Relaxed structures from a DFT study of these cases:
- the reaction OH* + aniline → NHPh* + H2O on a disordered RuO2 layer on Ru(0001), with 3.8 OH per nm² (a model of ruthenium's native oxide)
- the reaction aniline → NHPh* + H* (by N-H scission) on a disordered RuO2 layer on Ru(0001), with 3.8 OH per nm² (a model of ruthenium's native oxide)
- aniline adsorbed on a disordered RuO2 layer on Ru(0001), with 3.8 OH per nm² (a model of ruthenium's native oxide)

They can include metastable forms and reference structures, such as a clean host or a free molecule. Learned potentials proposed many of the starting structures, and made any amorphous part.

A slab (C6H11NO34Ru91, net moment 3.5 μB), relaxed in r2SCAN+rVV10 with the first 25 atoms held:
143
Lattice="13.485 0 0 -6.7425 11.6784 0 0 0 30" pbc="T T F"
Ru 1.348 0.779 6
Ru 4.045 0.779 6
Ru 6.742 0.779 6
Ru 9.439 0.779 6
Ru 12.136 0.779 6
Ru 0 3.114 6
Ru 2.697 3.114 6
Ru 5.394 3.114 6
Ru 8.091 3.114 6
Ru 10.788 3.114 6
Ru -1.349 5.45 6
Ru 1.348 5.45 6
Ru 4.045 5.45 6
Ru 6.742 5.45 6
Ru 9.439 5.45 6
Ru -2.697 7.786 6
Ru 0 7.786 6
Ru 2.697 7.786 6
Ru 5.394 7.786 6
Ru 8.091 7.786 6
Ru -4.046 10.121 6
Ru -1.349 10.121 6
Ru 1.348 10.121 6
Ru 4.045 10.121 6
Ru 6.742 10.121 6
Ru 5.376 1.553 8.031
Ru 1.351 3.893 8.032
Ru 6.736 3.881 8.039
Ru 9.436 3.878 8.01
Ru -2.674 6.23 8.015
Ru -0.018 6.242 8.033
Ru 2.728 6.238 8.047
Ru 8.08 6.247 8.038
Ru -4.046 8.547 8.043
Ru 1.356 8.568 8.035
Ru 6.74 8.556 8.024
Ru -5.379 10.917 8.041
Ru -2.703 10.899 8.045
Ru 0.004 1.54 8.069
Ru 8.098 1.539 8.063
Ru 10.782 1.544 8.075
Ru 2.678 1.57 8.085
Ru -1.357 3.892 8.054
Ru 4.035 3.899 8.055
Ru 5.402 6.228 8.059
Ru -1.347 8.57 8.051
Ru 4.08 8.586 8.08
Ru -0.003 10.889 8.057
Ru 2.713 10.889 8.102
Ru 5.393 10.913 8.072
Ru 9.454 5.435 10.011
Ru 1.339 5.524 10.024
Ru 6.673 0.753 10.115
Ru 4.034 0.88 10.143
Ru 5.442 3.073 10.098
Ru 8.081 3.053 10.096
Ru 10.743 3.094 10.057
Ru -0.027 3.186 10.074
Ru 4.097 5.444 10.144
Ru 6.783 5.376 10.076
Ru -2.695 7.736 10.086
Ru -0.014 7.795 10.109
Ru 2.773 7.789 10.102
Ru 8.158 7.775 10.138
Ru 1.246 10.029 10.145
Ru -4.006 10.071 10.099
Ru 6.818 10.252 10.069
Ru 1.318 0.82 10.206
Ru 12.17 0.81 10.186
Ru 9.428 0.852 10.203
Ru 2.629 3.183 10.177
Ru -1.313 5.441 10.161
Ru 5.412 7.682 10.197
Ru -1.306 10.127 10.165
Ru 4.245 10.052 10.283
O 2.603 10.769 11.38
O -0.635 4.264 11.768
O -2.75 9.858 11.796
O 8.81 2.218 11.943
O 9.541 5.135 11.91
O 6.491 0.695 12.046
O 1.131 6.098 11.98
O 4.006 1.291 12.054
O 2.167 3.435 12.079
O 6.983 4.833 12.063
O 2.967 7.933 12.074
O 11.881 1.107 12.213
O 5.617 7.402 12.158
O 8.396 7.637 12.169
Ru 6.783 8.926 12.246
O 5.049 9.964 12.232
O 1.288 0.986 12.259
O 4.042 5.243 12.311
Ru 6.707 2.68 12.398
Ru 6.502 11.352 12.39
Ru -3.922 11.486 12.363
Ru 4.034 3.199 12.575
Ru -3.021 8.03 12.645
Ru 1.671 9.365 12.65
Ru -2.166 5.497 12.725
Ru -0.31 7.5 12.668
Ru -0.841 10.467 12.765
O -5.422 10.243 12.906
Ru 0.794 4.566 13.148
Ru 8.258 5.825 13.236
Ru 2.605 6.418 13.237
O 10.947 3.669 13.335
Ru 5.75 5.789 13.283
O -1.449 8.717 13.575
O 5.596 3.693 13.653
O 0.741 10.59 13.744
Ru 12.015 2.082 13.822
Ru 9.234 2.772 13.756
O -0.565 5.847 13.812
O -3.423 6.524 13.836
O 1.271 7.837 13.814
O -2.503 11.125 13.878
H 7.605 0.837 14.033
O 0.086 3.003 14.046
H 2.17 2.468 14.082
O 7.528 1.798 14.198
H 4.451 0.276 14.335
N 3.168 2.579 14.269
O 8.41 4.266 14.343
O 12.887 0.291 14.411
O 4.278 6.727 14.389
O 7.01 6.624 14.452
O 2.08 5.032 14.691
O 10.464 1.857 14.843
H 5.462 11.421 14.818
H 1.531 5.49 15.345
H 4.174 6.344 15.268
C 3.508 1.955 15.423
H 5.618 2.438 15.395
H 1.476 1.271 15.724
C 4.832 1.918 15.923
C 2.485 1.261 16.125
C 5.108 1.197 17.069
C 2.787 0.558 17.27
H 6.127 1.161 17.434
C 4.098 0.515 17.749
H 2.002 0.019 17.787
H -2.411 11.624 18.64

A slab (H6O35Ru91, net moment 3.1 μB), relaxed in r2SCAN+rVV10 with the first 25 atoms held:
132
Lattice="13.485 0 0 -6.7425 11.6784 0 0 0 30" pbc="T T F"
Ru 1.348 0.779 6
Ru 4.045 0.779 6
Ru 6.742 0.779 6
Ru 9.44 0.779 6
Ru 12.136 0.779 6
Ru 0 3.114 6
Ru 2.697 3.114 6
Ru 5.394 3.114 6
Ru 8.091 3.114 6
Ru 10.788 3.114 6
Ru -1.348 5.45 6
Ru 1.348 5.45 6
Ru 4.045 5.45 6
Ru 6.742 5.45 6
Ru 9.44 5.45 6
Ru -2.697 7.786 6
Ru 0 7.786 6
Ru 2.697 7.786 6
Ru 5.394 7.786 6
Ru 8.091 7.786 6
Ru -4.045 10.121 6
Ru -1.348 10.121 6
Ru 1.348 10.121 6
Ru 4.045 10.121 6
Ru 6.742 10.121 6
Ru 5.386 1.56 8.03
Ru 1.338 3.899 8.025
Ru 4.034 3.901 8.04
Ru 9.433 3.879 8.014
Ru -2.68 6.225 8.022
Ru -0.018 6.245 8.034
Ru -4.043 8.544 8.041
Ru 1.354 8.567 8.037
Ru 6.743 8.558 8.016
Ru -5.371 10.917 8.036
Ru -2.7 10.889 8.038
Ru 0.006 1.536 8.07
Ru 8.098 1.548 8.067
Ru 10.782 1.544 8.074
Ru 2.665 1.565 8.074
Ru -1.36 3.895 8.058
Ru 6.745 3.881 8.061
Ru 2.73 6.236 8.053
Ru 5.41 6.207 8.073
Ru 8.074 6.238 8.054
Ru -1.346 8.57 8.051
Ru 4.072 8.59 8.066
Ru 0 10.894 8.06
Ru 2.714 10.888 8.103
Ru 5.394 10.913 8.067
Ru 9.438 5.419 10.033
Ru 1.345 5.528 10.029
Ru 6.683 0.755 10.113
Ru 4.034 0.872 10.1
Ru 5.385 3.089 10.106
Ru 8.097 3.06 10.116
Ru 10.742 3.093 10.059
Ru -0.031 3.19 10.076
Ru 2.602 3.17 10.137
Ru 6.774 5.359 10.147
Ru -2.688 7.738 10.089
Ru 5.43 7.696 10.14
Ru -0.015 7.798 10.114
Ru 2.776 7.793 10.1
Ru 8.165 7.783 10.126
Ru 1.252 10.028 10.149
Ru -3.988 10.063 10.103
Ru 6.829 10.25 10.059
Ru 1.307 0.833 10.231
Ru 12.164 0.81 10.185
Ru 9.432 0.851 10.201
Ru -1.301 5.438 10.167
Ru 4.102 5.454 10.159
Ru -1.299 10.128 10.156
Ru 4.258 10.051 10.281
O 2.612 10.77 11.384
O -0.582 4.278 11.769
O -2.714 9.894 11.819
O 6.572 0.573 12.038
O 3.988 1.313 11.975
O 8.87 2.186 11.952
O 9.5 5.128 11.951
O 1.191 6.101 11.996
O 5.699 7.392 12.04
O 2.242 3.478 12.105
O 8.46 7.663 12.121
O 2.993 7.966 12.072
O 11.895 1.099 12.207
Ru 6.825 8.927 12.247
O 5.086 9.961 12.225
O 1.298 1.025 12.264
Ru 4.114 3.275 12.344
O 6.883 4.803 12.284
Ru -3.913 11.509 12.341
O 4.159 5.292 12.399
Ru 6.529 11.356 12.37
Ru 6.849 2.47 12.459
Ru -2.994 8.049 12.63
Ru -2.152 5.516 12.709
Ru -0.271 7.507 12.678
Ru 1.699 9.381 12.673
Ru -0.801 10.444 12.788
O -5.394 10.261 12.918
Ru 0.865 4.564 13.151
O 10.988 3.685 13.282
Ru 8.247 5.878 13.251
Ru 2.667 6.456 13.251
Ru 5.79 5.991 13.482
O 5.33 2.747 13.561
O -1.431 8.711 13.594
Ru 12.062 2.109 13.807
Ru 9.312 2.799 13.77
O -0.541 5.841 13.783
O -3.391 6.55 13.817
O 1.305 7.837 13.822
O 0.769 10.567 13.798
O -2.443 11.268 13.862
O 0.122 3.029 14.043
H 4.553 0.487 14.133
H 7.744 0.781 14.135
O 7.648 1.751 14.233
O 8.433 4.304 14.333
O 7.135 7.065 14.309
O 12.903 0.306 14.371
O 4.281 6.995 14.414
O 2.274 4.922 14.603
H 0.251 0.445 14.842
O 10.556 1.952 14.882
H 6.395 4.183 15.015
O 5.672 4.831 14.984
H 4.227 6.627 15.307
H 1.844 5.248 15.405

A slab (C6H13NO35Ru91, net moment 2 μB), relaxed in r2SCAN+rVV10 with the first 25 atoms held:
146
Lattice="13.485 0 0 -6.7425 11.6784 0 0 0 30" pbc="T T F"
Ru 1.348 0.779 6
Ru 4.045 0.779 6
Ru 6.742 0.779 6
Ru 9.44 0.779 6
Ru 12.136 0.779 6
Ru 0 3.114 6
Ru 2.697 3.114 6
Ru 5.394 3.114 6
Ru 8.091 3.114 6
Ru 10.788 3.114 6
Ru -1.348 5.45 6
Ru 1.348 5.45 6
Ru 4.045 5.45 6
Ru 6.742 5.45 6
Ru 9.44 5.45 6
Ru -2.697 7.786 6
Ru 0 7.786 6
Ru 2.697 7.786 6
Ru 5.394 7.786 6
Ru 8.091 7.786 6
Ru -4.045 10.121 6
Ru -1.348 10.121 6
Ru 1.348 10.121 6
Ru 4.045 10.121 6
Ru 6.742 10.121 6
Ru 5.384 1.558 8.029
Ru 1.334 3.895 8.024
Ru 4.034 3.9 8.043
Ru 9.441 3.866 8.019
Ru -2.678 6.228 8.01
Ru -0.005 6.246 8.026
Ru 8.078 6.24 8.042
Ru -4.045 8.554 8.037
Ru -1.337 8.57 8.042
Ru 4.069 8.581 8.039
Ru 6.75 8.57 8.027
Ru -2.711 10.888 8.041
Ru 5.402 10.901 8.048
Ru 0.017 1.535 8.071
Ru 2.661 1.549 8.077
Ru 8.098 1.548 8.065
Ru 10.784 1.547 8.095
Ru -1.361 3.89 8.056
Ru 6.746 3.887 8.055
Ru 2.73 6.232 8.057
Ru 5.402 6.215 8.072
Ru 1.361 8.576 8.055
Ru -5.415 10.907 8.08
Ru 0.003 10.888 8.079
Ru 2.701 10.899 8.071
Ru 9.458 5.415 10.009
Ru 1.36 5.53 10.03
Ru 6.671 0.761 10.116
Ru 4.032 0.87 10.105
Ru 5.405 3.089 10.1
Ru 8.103 3.066 10.105
Ru 10.775 3.098 10.108
Ru -0.026 3.182 10.075
Ru 2.596 3.161 10.121
Ru -1.3 5.44 10.136
Ru 6.776 5.371 10.137
Ru 5.475 7.749 10.097
Ru -2.665 7.758 10.061
Ru 0.002 7.806 10.116
Ru 2.786 7.806 10.099
Ru 8.186 7.789 10.116
Ru -4.018 10.086 10.112
Ru 4.136 10.089 10.112
Ru 9.441 0.835 10.2
Ru 12.146 0.778 10.151
Ru 4.103 5.452 10.164
Ru 1.266 10.038 10.218
Ru -1.324 10.106 10.153
Ru 6.713 10.121 10.162
Ru 1.306 0.834 10.297
O 2.706 10.797 11.433
O -0.448 4.382 11.739
O -2.654 9.894 11.844
O 8.784 2.088 11.885
O 9.594 5.127 11.912
O 6.565 0.581 12.038
O 4 1.312 11.969
O 1.273 6.199 11.998
O 5.865 7.507 11.989
O 8.743 7.589 12.024
O 2.305 3.551 12.105
O 3.063 8.099 12.063
O 12.131 0.765 12.209
O 1.359 1.183 12.281
Ru 4.168 3.297 12.331
O 6.942 4.813 12.253
Ru -3.941 11.502 12.346
O 4.255 5.337 12.388
Ru 6.826 2.474 12.481
Ru -2.847 8.009 12.627
Ru 7.248 8.774 12.553
Ru -6.497 11.276 12.61
O 11.032 3.435 12.708
Ru -2.021 5.49 12.656
Ru -0.194 7.581 12.696
Ru -0.793 10.438 12.753
Ru 1.833 9.538 12.875
H 4.964 9.523 12.967
Ru 0.973 4.648 13.134
Ru 8.37 5.866 13.184
Ru 2.772 6.551 13.232
Ru 5.88 6.071 13.404
O 5.787 9.826 13.39
O -5.016 10.198 13.395
Ru 12.249 2.094 13.579
O 5.327 2.78 13.613
Ru 9.376 2.751 13.6
O -1.356 8.743 13.651
O -0.466 5.883 13.772
O -3.276 6.496 13.79
H 3.84 10.891 13.796
O -2.347 11.326 13.842
O 1.399 7.901 13.863
O 0.641 10.626 13.899
H 4.67 0.555 14.05
O 0.103 3.221 14.055
O 7.28 7.243 14.125
H 7.718 0.844 14.216
O 8.615 4.296 14.242
N 3.171 10.213 14.156
O 7.686 1.822 14.267
O -0.154 0.546 14.439
O 4.402 7.103 14.355
O 10.735 1.979 14.626
O 2.38 5.014 14.587
H 0.665 0.918 14.796
H 6.535 4.304 14.98
O 5.821 4.962 14.951
H 4.367 6.755 15.258
H 1.949 5.352 15.383
C 3.156 10.192 15.517
H 1.35 9.023 15.729
H 4.971 11.359 15.659
C 4.195 10.852 16.219
C 2.166 9.499 16.252
C 2.231 9.47 17.631
C 4.245 10.797 17.595
H 5.054 11.292 18.118
H 1.457 8.953 18.186
C 3.265 10.111 18.312
H 3.303 10.081 19.394
